Relaxed point defects in InPS4 (I-4)

Each is one defect in a periodic cell, named by the atoms that it adds and removes. Nearby atoms may have rearranged, and its site needn't be the most stable one. Unless it was free, the lattice is the bulk crystal's, which may come from another functional.

One S vacancy (In8P8S31, charge +2), loosely relaxed in r2SCAN:
47
Lattice="-11.5116 0 0 0 -11.5116 0 -5.7558 -5.7558 9.0418" pbc="T T T"
In -11.454 -5.768 0.113
In -5.797 -5.734 0.072
S -1.863 -1.429 1.022
S -3.934 -10.136 1.096
S -1.748 -7.086 1.195
S -4.005 -4.426 1.198
S -7.574 -7.039 1.253
S -9.768 -4.35 1.293
S -7.356 -1.345 1.267
P -2.85 -11.526 2.138
P -2.889 -5.769 2.265
P -8.663 -5.704 2.348
P -8.103 -11.719 2.675
S -7.389 -9.911 2.943
S -12.961 -10.464 3.185
S -4.178 -12.591 3.271
S -4.194 -6.933 3.323
S -10.025 -6.802 3.424
S -13.078 -4.653 3.359
S -7.299 -4.641 3.451
S -9.656 -12.424 3.627
In -14.29 -8.699 4.378
In -2.885 -2.862 4.462
In -8.79 -8.534 4.686
In -8.561 -14.546 4.852
S -4.552 -10.032 5.61
S -12.709 -13.028 5.74
S -6.862 -12.962 5.719
S -12.624 -7.348 5.672
S -6.801 -7.345 5.733
S -10.534 -4.203 5.719
S -4.674 -4.147 5.674
S -10.415 -10.031 5.768
P -11.631 -14.367 6.826
P -5.705 -14.296 6.771
P -5.601 -8.757 6.757
P -11.573 -8.678 6.798
S -7.174 -15.345 7.807
S -6.973 -9.818 7.818
S -15.921 -7.482 7.84
S -12.943 -15.567 7.857
S -15.898 -13.282 7.932
S -10.286 -13.308 7.933
S -12.903 -9.77 7.881
S -10.206 -7.601 7.896
In -6.467 -6.118 8.153
In -11.4 -5.68 8.912

One S vacancy (In8P8S31, charge -2), loosely relaxed in r2SCAN:
47
Lattice="-11.5116 0 0 0 -11.5116 0 -5.7558 -5.7558 9.0418" pbc="T T T"
In -5.739 -0.037 0.026
In -11.256 -11.033 0.415
S -1.87 -1.287 1.075
S -4.048 -10.16 1.198
S -7.498 -7.108 1.179
S -1.762 -7.081 1.189
S -9.763 -4.486 1.203
S -4.022 -4.44 1.175
S -7.403 -1.308 1.267
P -2.896 -11.545 2.202
P -8.593 -11.337 2.193
P -8.648 -5.815 2.283
P -2.89 -5.761 2.257
S -9.95 -12.605 3.196
S -13.069 -10.393 3.293
S -9.924 -7.033 3.311
S -4.2 -6.893 3.336
S -13.093 -4.613 3.329
S -4.223 -12.55 3.407
S -7.363 -4.702 3.405
S -7.219 -10.51 3.574
In -8.633 -14.262 4.45
In -2.944 -14.366 4.501
In -2.882 -8.684 4.518
In -8.474 -8.675 4.581
S -6.766 -13.001 5.524
S -10.39 -4.148 5.636
S -12.674 -13.061 5.712
S -4.628 -9.966 5.687
S -10.393 -9.947 5.661
S -12.653 -7.314 5.691
S -4.638 -4.211 5.687
S -6.835 -7.289 5.807
P -5.879 -14.421 6.709
P -11.542 -14.406 6.75
P -11.505 -8.637 6.75
P -5.682 -8.626 6.874
S -7.259 -15.518 7.591
S -12.837 -15.584 7.803
S -12.838 -9.758 7.833
S -7.079 -9.845 7.795
S -10.172 -7.531 7.831
S -16.025 -13.373 7.885
S -10.225 -13.293 7.864
S -15.983 -7.608 8.044
In -11.534 -11.514 9.022
In -5.752 -11.544 8.995

One S vacancy (In8P8S31, charge +1, atomic moments summing to 0.6 μB), loosely relaxed in r2SCAN:
47
Lattice="-11.5116 0 0 0 -11.5116 0 -5.7558 -5.7558 9.0418" pbc="T T T"
In -5.776 -5.693 0.044
In -11.439 -5.759 0.102
S -3.946 -10.203 1.106
S -1.829 -1.461 1.083
S -7.47 -1.295 1.129
S -1.745 -7.056 1.206
S -7.573 -6.952 1.232
S -4.002 -4.396 1.212
S -9.788 -4.31 1.281
P -2.855 -11.561 2.169
P -2.896 -5.746 2.275
P -8.661 -5.637 2.353
S -7.602 -9.834 2.652
P -7.875 -11.834 2.867
S -12.98 -10.475 3.215
S -4.186 -12.626 3.302
S -4.207 -6.93 3.303
S -10.008 -6.752 3.422
S -13.091 -4.651 3.395
S -7.321 -4.573 3.468
S -9.682 -12.468 3.553
In -2.79 -8.689 4.373
In -2.893 -14.381 4.534
In -8.742 -8.597 4.512
In -8.667 -14.42 4.765
S -4.58 -10.026 5.567
S -12.623 -7.333 5.639
S -12.672 -13.047 5.745
S -10.393 -10.003 5.7
S -6.84 -7.364 5.749
S -6.851 -13.018 5.797
S -10.477 -4.219 5.799
S -4.654 -4.185 5.754
P -5.629 -8.772 6.738
P -11.526 -8.65 6.748
P -5.707 -14.339 6.844
P -11.597 -14.378 6.858
S -6.993 -9.857 7.788
S -12.864 -9.757 7.812
S -10.175 -7.556 7.829
S -15.931 -7.541 7.848
S -12.913 -15.542 7.897
S -7.134 -15.376 7.94
S -15.883 -13.307 7.985
S -10.261 -13.283 7.954
In -6.455 -6.163 8.195
In -11.466 -5.756 8.974

One S vacancy (In8P8S31, charge -1, atomic moments summing to 0.6 μB), relaxed in r2SCAN:
47
Lattice="-11.5116 0 0 0 -11.5116 0 -5.7558 -5.7558 9.0418" pbc="T T T"
In -5.774 -0.014 0.024
In -11.269 -11.352 0.331
S -1.821 -1.291 1.108
S -4.041 -10.161 1.192
S -7.495 -7.108 1.189
S -1.767 -7.077 1.167
S -9.746 -4.455 1.192
S -4.012 -4.417 1.176
S -7.524 -1.294 1.176
P -8.754 -11.4 2.125
P -2.897 -11.518 2.219
P -2.883 -5.749 2.245
P -8.639 -5.794 2.266
S -9.994 -12.658 3.24
S -13.074 -10.382 3.304
S -9.948 -6.966 3.307
S -4.195 -6.88 3.325
S -13.078 -4.618 3.326
S -4.219 -12.583 3.367
S -7.349 -10.439 3.377
S -7.339 -4.684 3.385
In -2.903 -14.364 4.504
In -8.632 -14.315 4.461
In -2.885 -8.649 4.527
In -8.554 -8.653 4.551
S -12.629 -13.053 5.684
S -6.824 -13.072 5.673
S -10.388 -9.955 5.692
S -4.662 -9.948 5.671
S -12.64 -7.306 5.696
S -10.356 -4.18 5.689
S -4.601 -4.218 5.706
S -6.875 -7.277 5.769
P -11.516 -14.394 6.751
P -5.762 -14.427 6.787
P -11.513 -8.638 6.766
P -5.73 -8.612 6.823
S -12.834 -15.553 7.797
S -7.045 -15.56 7.845
S -12.843 -9.77 7.835
S -7.075 -9.796 7.829
S -15.936 -13.295 7.875
S -10.209 -13.281 7.869
S -10.2 -7.524 7.864
S -15.945 -7.565 7.951
In -11.525 -11.511 9.038
In -5.744 -11.526 9.02

One In vacancy (In7P8S32, charge -3), loosely relaxed in r2SCAN:
47
Lattice="-11.5116 0 0 0 -11.5116 0 -5.7558 -5.7558 9.0418" pbc="T T T"
In -5.752 -5.749 0.004
In -5.747 -11.498 0.074
S -9.713 -10.232 1.112
S -1.812 -1.268 1.107
S -4.042 -10.153 1.236
S -7.495 -7.081 1.186
S -1.748 -7.065 1.193
S -9.753 -4.442 1.164
S -4.003 -4.423 1.192
S -7.455 -1.328 1.225
P -2.838 -11.565 2.197
P -8.675 -11.449 2.194
P -8.648 -5.762 2.26
P -2.864 -5.748 2.274
S -9.972 -12.682 3.253
S -13.056 -10.356 3.291
S -9.937 -6.935 3.313
S -13.08 -4.579 3.336
S -4.173 -6.871 3.359
S -7.34 -4.654 3.364
S -4.204 -12.507 3.451
S -7.31 -10.528 3.465
In -8.596 -14.285 4.521
In -2.966 -14.349 4.512
In -8.533 -8.662 4.507
In -2.907 -8.727 4.54
S -6.739 -13.069 5.586
S -4.768 -9.975 5.556
S -12.612 -13.074 5.673
S -10.402 -9.928 5.67
S -12.687 -7.314 5.717
S -10.327 -4.174 5.71
S -4.583 -4.226 5.745
S -6.91 -7.3 5.769
P -5.812 -14.456 6.828
P -11.502 -14.393 6.762
P -11.516 -8.618 6.763
P -5.697 -8.617 6.828
S -12.817 -15.521 7.836
S -15.934 -13.254 7.829
S -12.832 -9.775 7.835
S -7.095 -9.838 7.779
S -7.023 -15.513 7.892
S -10.188 -13.26 7.864
S -15.987 -7.612 7.936
S -10.205 -7.513 7.868
In -5.75 -11.525 8.963

One In vacancy (In7P8S32, charge -2, atomic moments summing to 0.7 μB), loosely relaxed in r2SCAN:
47
Lattice="-11.5116 0 0 0 -11.5116 0 -5.7558 -5.7558 9.0418" pbc="T T T"
In -5.759 -5.749 0.002
In -5.755 -11.497 0.051
S -9.686 -10.275 1.08
S -4.036 -10.14 1.227
S -7.506 -7.086 1.175
S -1.759 -7.074 1.194
S -9.761 -4.439 1.164
S -4.008 -4.411 1.189
S -1.839 -1.291 1.155
S -7.422 -1.344 1.251
P -8.643 -11.466 2.2
P -2.855 -11.51 2.226
P -8.649 -5.766 2.252
P -2.867 -5.737 2.26
S -9.945 -12.661 3.283
S -13.042 -10.366 3.311
S -9.96 -6.923 3.301
S -4.185 -6.861 3.346
S -13.071 -4.585 3.327
S -4.197 -12.531 3.432
S -7.294 -10.478 3.44
S -7.34 -4.663 3.36
In -8.593 -14.311 4.528
In -8.587 -8.662 4.48
In -2.876 -8.66 4.511
In -2.924 -14.37 4.552
S -6.72 -13.059 5.551
S -12.602 -13.068 5.682
S -4.65 -9.978 5.653
S -10.417 -9.925 5.675
S -12.676 -7.285 5.73
S -6.894 -7.333 5.725
S -10.333 -4.182 5.714
S -4.596 -4.23 5.73
P -11.488 -14.391 6.773
P -5.804 -14.439 6.8
P -5.765 -8.661 6.819
P -11.521 -8.611 6.775
S -12.819 -15.505 7.847
S -7.065 -15.48 7.842
S -15.93 -13.265 7.822
S -7.129 -9.888 7.758
S -12.841 -9.761 7.843
S -10.176 -13.254 7.868
S -10.193 -7.505 7.862
S -16.082 -7.63 7.984
In -5.745 -11.546 8.987

One interstitial S atom (In8P8S33, charge -2), loosely relaxed in r2SCAN:
49
Lattice="-11.5116 0 0 0 -11.5116 0 -5.7558 -5.7558 9.0418" pbc="T T T"
In -5.874 -0.241 0.116
In -5.931 -5.338 0.214
S -3.289 -4.903 0.592
S -4.082 -10.255 1.143
S -1.857 -1.34 1.123
S -10.15 -10.009 1.3
S -7.534 -6.958 1.301
S -9.78 -4.406 1.268
S -1.245 -7.297 1.459
S -7.035 -1.93 1.48
S -5.471 -3.299 1.566
P -8.835 -11.474 2.052
P -2.599 -5.925 2.137
P -2.91 -11.502 2.246
P -8.745 -5.758 2.411
S -4.119 -6.897 3.107
S -7.443 -10.371 3.167
S -10.137 -12.543 3.342
S -13.061 -10.368 3.257
S -10.045 -6.949 3.405
S -13.023 -4.675 3.385
S -4.152 -12.516 3.498
S -7.571 -4.721 3.703
In -2.859 -8.604 4.42
In -8.834 -14.233 4.513
In -8.601 -8.667 4.488
In -2.932 -2.953 4.457
S -12.616 -7.263 5.527
S -6.928 -12.999 5.636
S -10.404 -9.983 5.599
S -4.611 -9.882 5.624
S -4.739 -4.209 5.638
S -6.867 -7.268 5.693
S -12.822 -13.158 5.839
S -10.413 -4.107 5.908
P -11.558 -8.638 6.62
P -5.841 -14.362 6.697
P -5.668 -8.548 6.739
P -11.66 -14.404 6.975
S -12.979 -9.797 7.49
S -7.197 -15.474 7.742
S -15.968 -13.28 7.749
S -10.235 -7.518 7.679
S -6.95 -9.711 7.834
S -15.916 -7.383 7.855
S -12.935 -15.681 7.98
S -10.503 -13.163 8.096
In -5.873 -17.19 9.009
In -17.2 -11.527 9.025

One interstitial S atom (In8P8S33, charge -1, atomic moments summing to 0.6 μB), loosely relaxed in r2SCAN:
49
Lattice="-11.5116 0 0 0 -11.5116 0 -5.7558 -5.7558 9.0418" pbc="T T T"
In -5.967 -5.332 0.193
S -3.495 -4.615 0.776
S -4.033 -10.224 1.12
S -1.825 -1.36 1.121
S -7.287 -1.703 1.172
S -9.967 -10.163 1.253
S -1.422 -7.188 1.33
S -7.499 -6.977 1.308
S -9.745 -4.412 1.288
S -5.813 -3.152 1.541
P -8.785 -11.546 2.239
P -2.879 -11.503 2.218
P -2.678 -5.811 2.161
P -8.739 -5.799 2.411
S -4.148 -6.842 3.143
S -13.041 -10.354 3.228
S -7.381 -10.464 3.291
S -10.067 -7.041 3.309
S -10.084 -12.676 3.388
S -4.149 -12.537 3.426
S -13.013 -4.642 3.389
S -7.573 -4.822 3.766
In -2.87 -8.594 4.39
In -8.598 -8.665 4.507
In -2.897 -2.91 4.49
In -8.774 -14.335 4.665
S -12.614 -7.265 5.512
S -10.399 -9.998 5.577
S -4.614 -9.921 5.58
S -4.698 -4.203 5.649
S -6.907 -13.026 5.717
S -6.851 -7.291 5.686
S -12.768 -13.101 5.814
S -10.438 -4.136 5.959
P -11.569 -8.659 6.585
P -5.677 -8.612 6.72
P -5.783 -14.382 6.755
P -11.649 -14.35 6.982
S -12.986 -9.833 7.433
S -10.223 -7.566 7.672
S -7.119 -15.504 7.816
S -15.921 -13.295 7.817
S -6.97 -9.754 7.813
S -15.897 -7.471 7.83
S -12.95 -15.6 7.979
S -10.469 -13.129 8.089
In -17.169 -11.505 9.028
In -11.527 -5.88 9.011
In -5.818 -5.774 8.997

One interstitial P atom (In8P9S32, charge +5), loosely relaxed in r2SCAN:
49
Lattice="-11.5116 0 0 0 -11.5116 0 -5.7558 -5.7558 9.0418" pbc="T T T"
P -2.882 -2.943 0.008
In -11.272 -6.006 0.43
In -6.179 -10.924 0.751
S -9.657 -4.328 1.138
S -1.768 -1.526 1.054
S -7.63 -1.378 1.058
S -3.883 -10.253 1.188
S -9.784 -10.15 1.176
S -7.529 -7.105 1.214
S -3.992 -4.338 1.153
S -1.783 -7.074 1.264
P -8.814 -11.661 2.178
P -8.536 -5.648 2.249
P -3.056 -11.686 2.357
P -2.678 -5.676 2.419
S -7.366 -10.545 3.237
S -10.121 -12.711 3.288
S -9.955 -6.758 3.266
S -7.222 -4.552 3.331
S -4.346 -12.843 3.354
S -13.115 -10.721 3.406
S -4.107 -6.698 3.436
S -12.912 -4.501 3.417
In -8.638 -8.612 4.273
In -14.33 -8.699 4.51
In -8.7 -2.895 4.508
In -14.344 -14.375 4.754
S -10.176 -10.128 5.646
S -4.874 -9.901 5.597
S -12.356 -7.424 5.631
S -6.996 -12.944 5.659
S -7.028 -7.173 5.67
S -12.491 -13.07 5.791
S -10.348 -4.32 5.762
S -4.752 -4.139 5.803
P -5.839 -8.452 6.629
P -11.35 -8.863 6.666
P -11.405 -14.495 6.845
P -5.924 -14.207 6.798
S -15.961 -13.162 7.776
S -12.795 -9.746 7.775
S -12.891 -15.445 7.893
S -7.139 -15.404 7.919
S -7.248 -9.802 7.921
S -15.963 -7.633 7.852
S -10.081 -13.381 7.956
S -10.059 -7.592 7.978
In -16.677 -5.326 8.254
In -11.832 -11.813 8.598

One interstitial In atom (In9P8S32, charge +3), relaxed in r2SCAN:
49
Lattice="-11.5116 0 0 0 -11.5116 0 -5.7558 -5.7558 9.0418" pbc="T T T"
In -2.857 -2.892 0.01
In -5.858 -11.362 0.184
In -11.37 -5.928 0.198
S -1.857 -7.071 1.15
S -9.658 -10.176 1.207
S -3.857 -10.231 1.15
S -7.546 -7.111 1.193
S -9.731 -4.407 1.225
S -7.487 -1.377 1.217
S -4.233 -4.496 1.36
S -1.469 -1.299 1.36
P -8.608 -11.556 2.301
P -8.602 -5.746 2.297
P -2.881 -11.542 2.351
P -2.835 -5.773 2.358
S -4.203 -12.768 3.258
S -9.962 -6.878 3.336
S -13.022 -4.575 3.3
S -9.943 -12.65 3.367
S -13.05 -10.479 3.444
S -7.243 -10.45 3.369
S -4.197 -6.845 3.416
S -7.268 -4.666 3.388
In -8.598 -8.651 4.405
In -8.6 -14.403 4.547
In -14.372 -8.646 4.527
In -14.37 -14.411 4.669
S -12.549 -7.324 5.629
S -12.586 -13.05 5.722
S -6.836 -13.068 5.72
S -4.66 -9.967 5.654
S -10.371 -4.225 5.708
S -4.634 -4.248 5.746
S -10.261 -9.99 5.798
S -6.945 -7.306 5.804
P -11.488 -8.676 6.714
P -5.734 -8.626 6.735
P -11.468 -14.41 6.783
P -5.752 -14.402 6.803
S -7.016 -10.037 7.717
S -10.225 -7.27 7.716
S -12.848 -15.473 7.861
S -7.093 -15.531 7.867
S -15.89 -13.359 7.915
S -10.133 -13.294 7.874
S -12.804 -9.662 7.898
S -15.941 -7.659 7.95
In -17.078 -17.163 8.902
In -11.648 -11.636 8.881

One interstitial In atom (In9P8S32, charge +1), relaxed in r2SCAN:
49
Lattice="-11.5116 0 0 0 -11.5116 0 -5.7558 -5.7558 9.0418" pbc="T T T"
S -3.785 -4.602 0.913
S -7.702 -1.162 0.942
S -9.89 -10.095 1.197
S -3.999 -10.08 1.225
S -1.596 -7.169 1.234
S -9.734 -4.51 1.21
S -1.781 -1.241 1.184
S -7.491 -7.163 1.261
P -8.756 -11.449 2.209
P -2.757 -5.821 2.213
P -2.782 -11.352 2.274
P -8.735 -5.911 2.3
In -5.753 -2.91 2.371
S -10.044 -12.668 3.234
S -7.388 -10.444 3.337
S -12.951 -10.192 3.271
S -10.08 -7.104 3.252
S -4.137 -6.843 3.306
S -13.003 -4.607 3.277
S -3.991 -12.386 3.572
S -7.549 -4.894 3.632
In -14.266 -14.374 4.539
In -8.775 -14.37 4.553
In -8.671 -8.68 4.588
In -14.356 -8.587 4.576
S -4.631 -4.181 5.549
S -6.882 -13.063 5.556
S -12.575 -13.012 5.725
S -4.623 -9.944 5.678
S -6.899 -7.317 5.699
S -10.457 -4.247 5.711
S -10.399 -9.99 5.836
S -12.622 -7.286 5.828
P -5.762 -14.388 6.662
P -11.528 -14.4 6.788
P -5.753 -8.634 6.766
P -11.518 -8.642 6.882
S -7.099 -15.52 7.702
S -15.939 -13.283 7.742
S -12.889 -15.491 7.839
S -7.062 -9.773 7.843
S -10.169 -13.353 7.889
S -15.953 -7.503 7.856
S -12.838 -9.773 7.975
S -10.203 -7.535 8.011
In -11.486 -17.152 9.027
In -11.534 -11.625 9.025
In -5.728 -11.54 8.979
In -5.781 -5.721 8.965

One interstitial In atom (In9P8S32, charge +2, atomic moments summing to 0.7 μB), relaxed in r2SCAN:
49
Lattice="-11.5116 0 0 0 -11.5116 0 -5.7558 -5.7558 9.0418" pbc="T T T"
S -3.937 -4.495 1.05
S -9.785 -10.164 1.148
S -7.571 -1.258 1.056
S -1.795 -1.252 1.14
S -4.028 -10.096 1.232
S -1.719 -7.093 1.158
S -9.717 -4.496 1.154
S -7.469 -7.161 1.257
P -2.817 -11.393 2.234
P -8.696 -5.872 2.244
P -8.724 -11.494 2.26
P -2.798 -5.778 2.268
In -5.758 -2.892 2.422
S -10.054 -12.687 3.238
S -13.007 -10.301 3.322
S -10.018 -6.985 3.309
S -4.151 -6.835 3.349
S -12.985 -4.604 3.283
S -7.376 -10.459 3.375
S -4.06 -12.52 3.494
S -7.463 -4.758 3.53
In -14.236 -14.401 4.594
In -8.795 -14.356 4.607
In -8.663 -8.672 4.593
In -14.359 -8.595 4.585
S -6.873 -13.056 5.533
S -4.659 -4.178 5.506
S -12.563 -13.006 5.739
S -4.622 -9.949 5.685
S -6.891 -7.313 5.698
S -10.465 -4.261 5.729
S -10.404 -9.988 5.812
S -12.611 -7.288 5.805
P -5.763 -14.383 6.658
P -11.52 -14.398 6.808
P -5.754 -8.637 6.766
P -11.519 -8.645 6.867
S -7.097 -15.504 7.71
S -15.934 -13.29 7.74
S -7.075 -9.778 7.827
S -12.898 -15.476 7.857
S -10.145 -13.351 7.896
S -15.949 -7.51 7.853
S -12.854 -9.762 7.962
S -10.191 -7.555 8.002
In -11.474 -17.162 8.972
In -11.549 -11.622 8.97
In -5.731 -11.534 8.959
In -5.776 -5.726 8.951

S in place of one P atom (In8P7S33, charge +1), relaxed in r2SCAN:
48
Lattice="-11.5116 0 0 0 -11.5116 0 -5.7558 -5.7558 9.0418" pbc="T T T"
In -5.814 -11.453 0.069
In -5.694 -5.795 0.068
S -9.736 -4.398 1.14
S -1.8 -1.334 1.117
S -9.758 -10.174 1.19
S -3.998 -10.174 1.18
S -7.525 -7.067 1.155
S -1.756 -7.079 1.188
S -3.984 -4.406 1.22
S -7.523 -1.335 1.216
P -2.89 -11.532 2.24
P -8.638 -5.727 2.235
P -8.662 -11.509 2.273
P -2.862 -5.76 2.278
S -4.211 -12.647 3.319
S -13.06 -10.413 3.317
S -9.97 -6.878 3.285
S -4.21 -6.888 3.329
S -7.316 -4.641 3.345
S -9.98 -12.622 3.364
S -7.323 -10.41 3.372
S -13.063 -4.684 3.419
In -14.397 -14.385 4.543
In -8.63 -14.38 4.535
In -2.922 -8.682 4.461
In -8.58 -8.568 4.462
S -6.871 -13.051 5.704
S -12.631 -13.046 5.71
S -4.632 -9.974 5.717
S -10.398 -9.937 5.708
S -12.603 -7.309 5.688
S -6.863 -7.278 5.716
S -10.39 -4.205 5.708
S -4.644 -4.206 5.703
P -11.514 -14.386 6.774
P -5.763 -14.391 6.78
S -11.51 -8.631 6.773
P -5.753 -8.631 6.783
S -12.859 -15.513 7.829
S -7.094 -15.516 7.845
S -7.086 -9.765 7.835
S -12.814 -9.744 7.836
S -15.948 -13.285 7.877
S -10.175 -13.281 7.865
S -15.94 -7.519 7.872
S -10.216 -7.535 7.883
In -5.76 -17.257 9.031
In -5.753 -11.51 9.033

S in place of one In atom (In7P8S33, charge +3), loosely relaxed in r2SCAN:
48
Lattice="-11.5116 0 0 0 -11.5116 0 -5.7558 -5.7558 9.0418" pbc="T T T"
In -0.022 -5.77 0.027
S -1.733 -1.071 0.888
S -1.767 -7.137 1.13
S -7.574 -7.048 1.107
S -9.788 -4.383 1.143
S -4.074 -10.053 1.242
S -3.984 -4.47 1.188
S -7.304 -1.46 1.281
S -9.268 -10.065 1.423
P -2.879 -11.343 2.214
P -2.88 -5.824 2.238
P -8.67 -5.726 2.208
P -8.503 -11.768 2.288
S -7.594 -9.875 2.74
S -3.984 -12.906 2.881
S -4.233 -6.949 3.291
S -10.054 -6.82 3.259
S -13.02 -4.785 3.347
S -7.296 -4.684 3.318
S -13.08 -10.425 3.436
S -9.831 -12.597 3.505
In -14.26 -2.951 4.484
In -14.327 -8.512 4.563
In -8.645 -3.061 4.581
In -8.811 -8.431 4.655
S -6.775 -7.326 5.532
S -4.647 -4.201 5.583
S -12.644 -13.06 5.714
S -10.354 -9.986 5.74
S -12.515 -7.265 5.718
S -10.478 -4.27 5.7
S -7.058 -13.222 6.007
S -4.332 -9.745 6.205
P -5.668 -14.465 6.794
P -11.541 -14.411 6.792
P -11.481 -8.642 6.819
P -5.89 -8.618 6.819
S -7.063 -15.873 7.727
S -12.882 -15.556 7.841
S -7.177 -9.783 7.816
S -10.195 -13.331 7.874
S -12.81 -9.746 7.878
S -10.107 -7.55 7.891
S -15.946 -13.437 8.003
S -16.314 -7.193 8.061
In -11.43 -5.733 8.937
S -5.961 -17.187 8.957
In -11.485 -11.533 9.028

S in place of one In atom (In7P8S33, charge +1), loosely relaxed in r2SCAN:
48
Lattice="-11.5116 0 0 0 -11.5116 0 -5.7558 -5.7558 9.0418" pbc="T T T"
S -11.534 -11.306 0.046
In -11.498 -5.703 0.04
In -5.691 -5.72 0.077
S -7.697 -1.343 1.029
S -1.5 -0.919 0.984
S -9.682 -4.373 1.137
S -4.069 -10.083 1.223
S -1.669 -7.104 1.237
S -7.46 -7.047 1.236
S -3.873 -4.437 1.201
S -10.113 -10.235 1.267
P -8.759 -11.606 2.2
P -2.83 -11.281 2.278
P -2.815 -5.795 2.316
P -8.622 -5.714 2.251
S -3.95 -12.853 2.919
S -7.544 -10.187 2.956
S -10.001 -6.806 3.292
S -9.969 -12.654 3.447
S -4.177 -6.87 3.363
S -12.984 -4.695 3.417
S -7.29 -4.621 3.379
S -13.134 -10.279 3.499
In -8.734 -8.561 4.526
In -14.268 -2.901 4.538
In -8.666 -2.97 4.574
In -14.585 -8.561 4.928
S -4.985 -10.248 5.177
S -6.875 -7.397 5.618
S -12.463 -7.34 5.657
S -4.672 -4.158 5.652
S -12.639 -13.024 5.777
S -10.295 -10.004 5.791
S -10.452 -4.229 5.762
S -7.121 -13.208 6.145
P -5.743 -8.888 6.498
P -11.538 -14.385 6.846
P -11.438 -8.651 6.818
P -5.596 -14.347 6.86
S -15.674 -7.914 7.266
S -7.035 -9.761 7.832
S -12.874 -15.527 7.892
S -10.2 -13.293 7.924
S -15.82 -13.179 7.861
S -12.778 -9.771 7.876
S -10.137 -7.532 7.957
S -6.869 -15.478 8.175
In -11.525 -5.775 9.039

S in place of one In atom (In7P8S33, charge +2, atomic moments summing to 0.7 μB), loosely relaxed in r2SCAN:
48
Lattice="-11.5116 0 0 0 -11.5116 0 -5.7558 -5.7558 9.0418" pbc="T T T"
In -11.501 -5.757 0.018
In -5.743 -5.771 0.036
S -3.921 -10.161 1.125
S -7.607 -7.033 1.134
S -1.7 -1.343 1.092
S -1.751 -7.104 1.15
S -3.991 -4.452 1.212
S -9.798 -4.363 1.208
S -7.302 -1.475 1.304
S -9.369 -10.154 1.402
P -2.824 -11.462 2.226
P -8.566 -11.823 2.297
P -2.862 -5.797 2.256
P -8.681 -5.708 2.266
S -7.679 -9.898 2.702
S -4.086 -12.76 3.128
S -4.202 -6.935 3.313
S -10.058 -6.821 3.307
S -13.013 -4.717 3.339
S -13.008 -10.432 3.361
S -7.287 -4.703 3.369
S -9.836 -12.709 3.506
In -14.317 -8.591 4.508
In -14.281 -2.917 4.506
In -8.779 -8.437 4.669
In -8.492 -3.059 4.804
S -6.757 -12.886 5.516
S -6.762 -7.328 5.588
S -4.632 -4.135 5.619
S -10.357 -9.988 5.73
S -12.559 -7.303 5.722
S -10.497 -4.225 5.691
S -12.651 -13.042 5.759
S -4.382 -9.84 6.064
P -5.716 -14.254 6.634
P -11.547 -14.396 6.82
P -11.494 -8.66 6.817
P -5.854 -8.671 6.814
S -7.298 -15.302 7.392
S -7.173 -9.849 7.773
S -12.882 -15.552 7.871
S -15.948 -13.326 7.918
S -10.198 -13.323 7.916
S -12.821 -9.777 7.866
S -10.133 -7.569 7.899
S -16.285 -7.418 8.238
S -6.042 -6.007 8.972
In -11.446 -5.748 8.97

P in place of one S atom (In8P9S31, charge -1), relaxed in r2SCAN:
48
Lattice="-11.5116 0 0 0 -11.5116 0 -5.7558 -5.7558 9.0418" pbc="T T T"
In -5.801 -11.532 0.039
In -11.382 -11.384 0.141
S -1.749 -1.285 1.131
S -4.016 -10.184 1.181
P -9.65 -9.996 1.217
S -7.517 -7.073 1.173
S -1.744 -7.083 1.185
S -9.744 -4.413 1.164
S -3.996 -4.425 1.182
S -7.455 -1.375 1.255
P -8.629 -11.474 2.246
P -2.876 -11.519 2.233
P -2.877 -5.762 2.253
P -8.634 -5.743 2.255
S -9.949 -12.658 3.315
S -4.195 -12.649 3.314
S -9.948 -6.854 3.345
S -4.203 -6.895 3.317
S -13.076 -4.639 3.347
S -7.252 -10.489 3.443
S -13.083 -10.403 3.352
S -7.313 -4.64 3.351
In -8.623 -8.692 4.422
In -14.394 -14.379 4.532
In -8.653 -14.377 4.516
In -2.894 -8.649 4.536
S -12.615 -13.069 5.701
S -6.859 -13.069 5.68
S -10.397 -9.958 5.681
S -4.652 -9.96 5.705
S -12.646 -7.303 5.697
S -6.92 -7.32 5.691
S -10.384 -4.225 5.736
S -4.62 -4.209 5.699
P -11.512 -14.407 6.792
P -5.785 -14.416 6.77
P -11.504 -8.63 6.76
P -5.784 -8.622 6.779
S -7.094 -15.579 7.785
S -12.83 -9.766 7.83
S -7.103 -9.797 7.822
S -12.851 -15.491 7.896
S -15.972 -13.298 7.874
S -10.189 -13.272 7.872
S -15.998 -7.529 7.884
S -10.2 -7.503 7.853
In -11.512 -11.508 9.039
In -5.751 -11.503 9.026

P in place of one In atom (In7P9S32, charge +2), loosely relaxed in r2SCAN:
48
Lattice="-11.5116 0 0 0 -11.5116 0 -5.7558 -5.7558 9.0418" pbc="T T T"
P -11.485 -11.487 0.001
In -5.757 -5.763 0.001
In -11.512 -5.739 0.028
S -10.006 -10.399 1.003
S -1.42 -1.081 1.005
S -3.958 -10.118 1.124
S -1.747 -7.123 1.132
S -9.753 -4.379 1.15
S -7.514 -1.405 1.149
S -7.534 -7.068 1.172
S -3.979 -4.451 1.174
P -8.663 -11.651 2.206
P -2.814 -11.367 2.207
P -2.871 -5.801 2.223
P -8.652 -5.729 2.225
S -4.002 -12.831 2.933
S -7.474 -10.197 2.971
S -4.221 -6.925 3.279
S -10.01 -6.826 3.295
S -13.031 -4.745 3.341
S -7.305 -4.64 3.326
S -9.938 -12.639 3.424
S -13.076 -10.392 3.453
In -8.74 -8.608 4.47
In -14.271 -2.909 4.474
In -14.354 -8.514 4.574
In -8.658 -2.983 4.559
S -6.879 -7.312 5.591
S -4.634 -4.179 5.596
S -12.642 -13.054 5.734
S -10.359 -9.98 5.732
S -12.535 -7.265 5.723
S -10.459 -4.246 5.713
S -7.063 -13.227 6.065
S -4.427 -9.764 6.101
P -11.544 -14.413 6.808
P -5.615 -14.424 6.821
P -11.467 -8.634 6.81
P -5.896 -8.575 6.823
S -12.816 -9.754 7.845
S -12.88 -15.543 7.872
S -15.875 -13.279 7.899
S -10.209 -13.313 7.886
S -7.152 -9.722 7.893
S -10.135 -7.531 7.911
S -6.838 -15.788 8.039
S -16.172 -7.198 8.017
In -11.5 -5.764 9.007
